Relaxed structures from a DFT study of C at the Σ5 (210)[001] symmetric tilt grain boundary in bcc Mo

They can include metastable forms and reference structures, such as a clean host or a free molecule. Learned potentials proposed many of the starting structures, and made any amorphous part.

A slab (1 C and 146 Mo atoms), relaxed in r2SCAN with the first 21 atoms held:
147
Lattice="12.6031 0 0 0 7.0453 0 0 0 38.36" pbc="T T F"
Mo 2.376 6.385 17.696
Mo 5.518 6.445 17.735
Mo 8.611 6.407 17.716
Mo 11.773 6.369 17.674
Mo 0.765 4.234 18.107
Mo 3.894 4.19 18.112
Mo 7.087 4.167 18.13
Mo 10.257 4.192 18.113
Mo 11.947 1.785 18.876
Mo 1.913 1.766 19.008
Mo 9.458 1.677 19.153
Mo 4.397 1.759 19.28
Mo 6.964 1.787 19.431
Mo 2.398 4.194 20.187
Mo 5.528 4.236 20.19
Mo 8.638 4.195 20.188
Mo 11.805 4.174 20.171
Mo 0.776 6.447 20.563
Mo 3.915 6.391 20.597
Mo 7.118 6.372 20.633
Mo 10.282 6.41 20.575
Mo 5.481 4.863 6.501
Mo 8.651 4.862 6.497
Mo 0.768 2.693 7.139
Mo 3.972 2.866 7.113
Mo 7.067 2.87 7.061
Mo 10.162 2.868 7.11
Mo 2.329 0.792 7.703
Mo 5.486 0.787 7.721
Mo 8.65 0.786 7.717
Mo 11.809 0.794 7.7
Mo 7.067 5.639 8.32
Mo 3.933 5.657 8.335
Mo 10.203 5.659 8.33
Mo 0.767 5.75 8.42
Mo 2.341 3.553 9.048
Mo 11.796 3.554 9.044
Mo 5.494 3.531 9.12
Mo 8.642 3.53 9.116
Mo 0.768 1.428 9.795
Mo 3.904 1.416 9.778
Mo 7.067 1.398 9.782
Mo 10.232 1.417 9.772
Mo 2.331 6.35 10.46
Mo 5.479 6.35 10.503
Mo 8.656 6.35 10.498
Mo 11.806 6.35 10.456
Mo 0.767 4.24 11.177
Mo 3.912 4.248 11.19
Mo 10.224 4.249 11.18
Mo 7.067 4.251 11.216
Mo 2.347 2.129 11.891
Mo 5.497 2.129 11.915
Mo 8.637 2.128 11.91
Mo 11.792 2.128 11.886
Mo 0.77 0.018 12.575
Mo 3.926 0.021 12.604
Mo 7.066 0.027 12.629
Mo 10.209 0.02 12.591
Mo 2.347 4.964 13.306
Mo 5.496 4.954 13.329
Mo 8.637 4.955 13.323
Mo 11.793 4.964 13.296
Mo 0.768 2.857 13.961
Mo 3.921 2.855 13.999
Mo 7.067 2.85 14.027
Mo 10.214 2.857 13.978
Mo 2.351 0.713 14.714
Mo 5.496 0.711 14.736
Mo 8.633 0.708 14.725
Mo 11.792 0.713 14.699
Mo 0.769 5.675 15.411
Mo 3.923 5.681 15.441
Mo 10.214 5.675 15.427
Mo 7.065 5.686 15.47
Mo 5.485 3.545 16.111
Mo 8.66 3.547 16.103
Mo 2.324 3.555 16.086
Mo 11.808 3.551 16.072
Mo 0.764 1.406 16.667
Mo 10.239 1.411 16.7
Mo 3.874 1.421 16.77
Mo 7.081 1.432 16.866
Mo 11.81 1.435 21.442
Mo 2.42 1.424 21.529
Mo 5.524 1.409 21.635
Mo 8.653 1.412 21.601
Mo 0.806 3.543 22.179
Mo 7.085 3.549 22.224
Mo 10.236 3.549 22.191
Mo 3.966 3.559 22.218
Mo 11.835 5.687 22.833
Mo 2.372 5.684 22.865
Mo 5.518 5.678 22.892
Mo 8.678 5.677 22.871
Mo 0.8 0.713 23.563
Mo 3.939 0.717 23.593
Mo 7.097 0.712 23.599
Mo 10.265 0.706 23.559
Mo 2.374 2.857 24.313
Mo 5.518 2.861 24.346
Mo 8.678 2.853 24.312
Mo 11.833 2.852 24.27
Mo 0.796 4.952 24.96
Mo 3.941 4.966 25.01
Mo 7.099 4.96 24.986
Mo 10.258 4.955 24.969
Mo 2.37 0.031 25.716
Mo 5.518 0.031 25.742
Mo 8.683 0.026 25.703
Mo 11.836 0.032 25.671
Mo 0.804 2.135 26.389
Mo 3.943 2.127 26.436
Mo 7.095 2.127 26.401
Mo 10.261 2.119 26.37
Mo 2.381 4.254 27.134
Mo 5.517 4.259 27.126
Mo 8.686 4.253 27.075
Mo 11.831 4.253 27.07
Mo 0.805 6.349 27.779
Mo 7.095 6.344 27.81
Mo 10.242 6.346 27.794
Mo 3.956 6.357 27.872
Mo 8.677 1.405 28.523
Mo 11.822 1.407 28.513
Mo 2.377 1.416 28.583
Mo 5.54 1.44 28.584
Mo 7.136 3.566 29.149
Mo 0.764 3.548 29.168
Mo 10.244 3.526 29.155
Mo 3.96 3.544 29.255
Mo 8.671 5.647 29.937
Mo 11.8 5.647 29.953
Mo 2.361 5.682 30.011
Mo 5.54 5.681 29.978
Mo 0.735 0.73 30.567
Mo 7.139 0.75 30.566
Mo 10.251 0.752 30.594
Mo 4.004 0.849 30.665
Mo 8.771 2.802 31.232
Mo 2.062 2.889 31.285
Mo 11.752 2.886 31.26
Mo 6.01 3.041 31.312
C 4.065 2.751 31.601
Mo 10.197 4.841 31.823
Mo 3.949 4.856 31.799
Mo 0.692 4.883 31.862

A slab (1 C and 145 Mo atoms), relaxed in r2SCAN with the first 21 atoms held:
146
Lattice="12.6031 0 0 0 7.0453 0 0 0 38.36" pbc="T T F"
Mo 2.376 6.385 17.696
Mo 5.518 6.445 17.735
Mo 8.611 6.407 17.716
Mo 11.773 6.369 17.674
Mo 0.765 4.234 18.107
Mo 3.894 4.19 18.112
Mo 7.087 4.167 18.13
Mo 10.257 4.192 18.113
Mo 11.947 1.785 18.876
Mo 1.913 1.766 19.008
Mo 9.458 1.677 19.153
Mo 4.397 1.759 19.28
Mo 6.964 1.787 19.431
Mo 2.398 4.194 20.187
Mo 5.528 4.236 20.19
Mo 8.638 4.195 20.188
Mo 11.805 4.174 20.171
Mo 0.776 6.447 20.563
Mo 3.915 6.391 20.597
Mo 7.118 6.372 20.633
Mo 10.282 6.41 20.575
Mo 5.481 4.863 6.501
Mo 8.651 4.861 6.497
Mo 0.768 2.693 7.139
Mo 3.972 2.866 7.113
Mo 7.067 2.87 7.06
Mo 10.162 2.868 7.109
Mo 2.329 0.792 7.703
Mo 5.486 0.787 7.721
Mo 8.65 0.786 7.717
Mo 11.809 0.794 7.7
Mo 7.067 5.639 8.32
Mo 3.933 5.657 8.335
Mo 10.203 5.659 8.33
Mo 0.767 5.75 8.42
Mo 2.341 3.553 9.048
Mo 11.796 3.554 9.044
Mo 5.494 3.531 9.12
Mo 8.642 3.53 9.116
Mo 0.767 1.428 9.794
Mo 3.904 1.417 9.778
Mo 7.067 1.398 9.782
Mo 10.232 1.417 9.771
Mo 2.331 6.35 10.46
Mo 5.479 6.35 10.503
Mo 8.656 6.35 10.497
Mo 11.806 6.35 10.455
Mo 0.767 4.24 11.177
Mo 3.912 4.248 11.189
Mo 10.224 4.249 11.18
Mo 7.067 4.251 11.216
Mo 2.347 2.129 11.891
Mo 5.497 2.129 11.915
Mo 8.637 2.128 11.91
Mo 11.792 2.128 11.886
Mo 0.77 0.018 12.575
Mo 3.926 0.021 12.603
Mo 7.065 0.027 12.628
Mo 10.208 0.021 12.59
Mo 2.346 4.964 13.306
Mo 5.496 4.954 13.329
Mo 8.637 4.955 13.322
Mo 11.792 4.964 13.296
Mo 0.768 2.857 13.96
Mo 3.92 2.855 13.999
Mo 7.067 2.85 14.027
Mo 10.214 2.857 13.978
Mo 2.351 0.713 14.714
Mo 5.496 0.711 14.736
Mo 8.633 0.708 14.724
Mo 11.792 0.713 14.699
Mo 0.769 5.675 15.411
Mo 3.923 5.681 15.441
Mo 10.214 5.675 15.427
Mo 7.065 5.685 15.47
Mo 5.485 3.545 16.111
Mo 8.659 3.547 16.102
Mo 2.324 3.555 16.086
Mo 11.808 3.551 16.072
Mo 0.764 1.406 16.667
Mo 10.239 1.412 16.7
Mo 3.875 1.421 16.77
Mo 7.082 1.432 16.865
Mo 11.807 1.435 21.445
Mo 2.419 1.423 21.525
Mo 5.528 1.409 21.634
Mo 8.656 1.415 21.606
Mo 0.803 3.541 22.181
Mo 7.088 3.549 22.228
Mo 3.968 3.556 22.213
Mo 10.234 3.55 22.196
Mo 11.829 5.686 22.836
Mo 2.369 5.682 22.859
Mo 5.521 5.676 22.89
Mo 8.681 5.677 22.88
Mo 0.795 0.707 23.559
Mo 3.94 0.709 23.583
Mo 7.102 0.71 23.606
Mo 10.263 0.707 23.57
Mo 2.371 2.856 24.299
Mo 5.525 2.859 24.343
Mo 8.678 2.856 24.328
Mo 11.828 2.854 24.281
Mo 0.795 4.948 24.957
Mo 3.948 4.963 24.993
Mo 7.102 4.957 24.998
Mo 10.253 4.958 24.982
Mo 2.366 0.03 25.695
Mo 5.524 0.023 25.723
Mo 8.681 0.022 25.716
Mo 11.831 0.03 25.68
Mo 0.797 2.119 26.37
Mo 3.946 2.118 26.401
Mo 7.102 2.131 26.422
Mo 10.255 2.117 26.395
Mo 2.382 4.264 27.1
Mo 5.528 4.254 27.127
Mo 8.675 4.253 27.121
Mo 11.818 4.263 27.093
Mo 0.797 6.341 27.779
Mo 3.959 6.348 27.84
Mo 7.102 6.349 27.812
Mo 10.242 6.346 27.832
Mo 2.385 1.395 28.541
Mo 5.532 1.415 28.545
Mo 8.672 1.414 28.54
Mo 11.816 1.394 28.536
Mo 0.799 3.478 29.062
Mo 3.932 3.535 29.209
Mo 10.269 3.534 29.203
Mo 7.101 3.563 29.238
Mo 5.518 5.68 29.969
Mo 8.685 5.678 29.964
Mo 2.313 5.646 30.058
Mo 11.887 5.643 30.055
Mo 0.798 0.848 30.532
Mo 3.94 0.817 30.608
Mo 7.101 0.773 30.574
Mo 10.261 0.817 30.603
C 0.798 4.437 31.03
Mo 5.475 2.878 31.206
Mo 8.728 2.877 31.203
Mo 11.875 2.982 31.25
Mo 2.326 2.985 31.253
Mo 4.034 4.893 31.799
Mo 10.169 4.894 31.795

A slab (1 C and 146 Mo atoms), relaxed in r2SCAN with the first 21 atoms held:
147
Lattice="12.6031 0 0 0 7.0453 0 0 0 38.36" pbc="T T F"
Mo 2.376 6.385 17.696
Mo 5.518 6.445 17.735
Mo 8.611 6.407 17.716
Mo 11.773 6.369 17.674
Mo 0.765 4.234 18.107
Mo 3.894 4.19 18.112
Mo 7.087 4.167 18.13
Mo 10.257 4.192 18.113
Mo 11.947 1.785 18.876
Mo 1.913 1.766 19.008
Mo 9.458 1.677 19.153
Mo 4.397 1.759 19.28
Mo 6.964 1.787 19.431
Mo 2.398 4.194 20.187
Mo 5.528 4.236 20.19
Mo 8.638 4.195 20.188
Mo 11.805 4.174 20.171
Mo 0.776 6.447 20.563
Mo 3.915 6.391 20.597
Mo 7.118 6.372 20.633
Mo 10.282 6.41 20.575
Mo 5.481 4.864 6.501
Mo 8.651 4.862 6.497
Mo 0.768 2.693 7.139
Mo 3.972 2.866 7.113
Mo 7.068 2.871 7.061
Mo 10.162 2.869 7.109
Mo 2.329 0.793 7.703
Mo 5.486 0.787 7.722
Mo 8.65 0.786 7.717
Mo 11.81 0.794 7.7
Mo 7.067 5.639 8.32
Mo 3.933 5.658 8.335
Mo 10.203 5.659 8.33
Mo 0.767 5.75 8.42
Mo 2.341 3.553 9.048
Mo 11.796 3.555 9.044
Mo 5.494 3.531 9.12
Mo 8.642 3.53 9.116
Mo 0.768 1.428 9.794
Mo 3.904 1.417 9.778
Mo 7.067 1.399 9.782
Mo 10.232 1.417 9.771
Mo 2.331 6.35 10.46
Mo 5.479 6.35 10.503
Mo 8.656 6.35 10.498
Mo 11.806 6.351 10.456
Mo 0.767 4.241 11.177
Mo 3.912 4.248 11.19
Mo 10.225 4.249 11.18
Mo 7.067 4.251 11.216
Mo 2.347 2.129 11.891
Mo 5.497 2.129 11.915
Mo 8.637 2.128 11.91
Mo 11.792 2.128 11.886
Mo 0.77 0.018 12.575
Mo 3.926 0.021 12.604
Mo 7.066 0.027 12.629
Mo 10.209 0.021 12.59
Mo 2.347 4.964 13.306
Mo 5.496 4.954 13.33
Mo 8.637 4.955 13.323
Mo 11.793 4.964 13.296
Mo 0.768 2.857 13.96
Mo 3.921 2.855 13.999
Mo 7.067 2.85 14.027
Mo 10.214 2.857 13.978
Mo 2.351 0.713 14.714
Mo 5.496 0.711 14.736
Mo 8.633 0.708 14.725
Mo 11.792 0.713 14.699
Mo 0.769 5.676 15.411
Mo 3.923 5.681 15.441
Mo 10.214 5.675 15.427
Mo 7.065 5.685 15.47
Mo 5.486 3.545 16.112
Mo 8.659 3.547 16.103
Mo 2.324 3.555 16.086
Mo 11.808 3.551 16.072
Mo 0.764 1.407 16.667
Mo 10.239 1.411 16.7
Mo 3.875 1.421 16.77
Mo 7.082 1.432 16.866
Mo 11.811 1.438 21.446
Mo 2.416 1.425 21.525
Mo 5.528 1.409 21.631
Mo 8.656 1.414 21.603
Mo 0.803 3.546 22.185
Mo 7.088 3.55 22.222
Mo 3.966 3.558 22.214
Mo 10.236 3.552 22.197
Mo 11.83 5.689 22.838
Mo 2.368 5.684 22.862
Mo 5.521 5.677 22.884
Mo 8.682 5.678 22.872
Mo 0.796 0.713 23.571
Mo 3.936 0.712 23.58
Mo 7.103 0.716 23.594
Mo 10.267 0.709 23.567
Mo 2.368 2.855 24.305
Mo 5.52 2.861 24.334
Mo 8.683 2.857 24.319
Mo 11.832 2.854 24.286
Mo 0.796 4.95 24.972
Mo 3.938 4.966 24.993
Mo 7.102 4.965 24.98
Mo 10.262 4.961 24.982
Mo 2.361 0.028 25.709
Mo 5.519 0.025 25.714
Mo 8.686 0.024 25.706
Mo 11.836 0.028 25.694
Mo 0.797 2.136 26.406
Mo 3.936 2.123 26.394
Mo 7.102 2.132 26.398
Mo 10.265 2.123 26.387
Mo 2.369 4.256 27.117
Mo 5.523 4.254 27.109
Mo 8.68 4.253 27.102
Mo 11.83 4.255 27.109
Mo 7.102 6.342 27.808
Mo 0.798 6.362 27.805
Mo 3.949 6.36 27.824
Mo 10.252 6.359 27.816
Mo 5.541 1.425 28.518
Mo 8.663 1.424 28.512
Mo 2.379 1.412 28.567
Mo 11.821 1.412 28.561
Mo 0.799 3.539 29.197
Mo 3.996 3.549 29.168
Mo 10.206 3.549 29.162
Mo 7.101 3.566 29.222
Mo 5.525 5.686 29.944
Mo 8.678 5.686 29.939
Mo 2.377 5.652 29.996
Mo 11.824 5.651 29.991
Mo 4.028 0.768 30.595
Mo 7.101 0.783 30.563
Mo 10.174 0.767 30.589
Mo 0.798 0.786 30.7
Mo 5.539 2.87 31.185
Mo 8.664 2.869 31.181
Mo 2.557 2.824 31.279
Mo 11.644 2.822 31.276
Mo 3.89 4.972 31.814
Mo 10.315 4.976 31.809
Mo 0.796 4.561 31.922
C 0.798 2.417 32.178
